Relaxed structures: LaTiNi2Ge2

In LaTiNi2Ge2, every Ni atom was replaced by Fe or Pt. Each began in the structure of LaTiNi2Ge2, and the atoms and the lattice relaxed within its symmetry.

LaTiNi2Ge2 (P-3m1), relaxed in BEEF-vdW (VASP):
{"group": "P-3m1", "cell": {"a": 4.159, "c": 7.085}, "sites": [["Ge", "2d", "1/3", "2/3", 0.7075], ["La", "1a", 0, 0, 0], ["Ni", "2d", "1/3", "2/3", 0.3439], ["Ti", "1b", 0, 0, 0.5]]}

LaTiFe2Ge2 (P-3m1), relaxed in PBEsol (GPAW):
{"group": "P-3m1", "cell": {"a": 4.079, "c": 7.006}, "sites": [["Fe", "2d", "1/3", "2/3", 0.3752], ["Ge", "2d", "1/3", "2/3", 0.7153], ["La", "1a", 0, 0, 0], ["Ti", "1b", 0, 0, 0.5]]}

LaTiFe2Ge2 (P-3m1), relaxed in BEEF-vdW (VASP):
{"group": "P-3m1", "cell": {"a": 4.13, "c": 7.098}, "sites": [["Fe", "2d", "1/3", "2/3", 0.3755], ["Ge", "2d", "1/3", "2/3", 0.7148], ["La", "1a", 0, 0, 0], ["Ti", "1b", 0, 0, 0.5]]}

LaTiPt2Ge2 (P-3m1), relaxed in BEEF-vdW (VASP):
{"group": "P-3m1", "cell": {"a": 4.378, "c": 7.066}, "sites": [["Ge", "2d", "1/3", "2/3", 0.713], ["La", "1a", 0, 0, 0], ["Pt", "2d", "1/3", "2/3", 0.3227], ["Ti", "1b", 0, 0, 0.5]]}

LaTiPt2Ge2 (P-3m1), held on the lattice of LaTiNi2Ge2, relaxed in r2SCAN (VASP):
{"group": "P-3m1", "cell": {"a": 4.109, "c": 7.105}, "sites": [["Ge", "2d", "1/3", "2/3", 0.72], ["La", "1a", 0, 0, 0], ["Pt", "2d", "1/3", "2/3", 0.3221], ["Ti", "1b", 0, 0, 0.5]]}

LaTiPt2Ge2 (P-3m1), held on the lattice of LaTiNi2Ge2, relaxed in PBEsol (GPAW):
{"group": "P-3m1", "cell": {"a": 4.092, "c": 6.996}, "sites": [["Ge", "2d", "1/3", "2/3", 0.7239], ["La", "1a", 0, 0, 0], ["Pt", "2d", "1/3", "2/3", 0.3239], ["Ti", "1b", 0, 0, 0.5]]}

LaTiPt2Ge2 (P-3m1), held on the lattice of LaTiNi2Ge2, relaxed in BEEF-vdW (VASP):
{"group": "P-3m1", "cell": {"a": 4.159, "c": 7.086}, "sites": [["Ge", "2d", "1/3", "2/3", 0.7244], ["La", "1a", 0, 0, 0], ["Pt", "2d", "1/3", "2/3", 0.3246], ["Ti", "1b", 0, 0, 0.5]]}
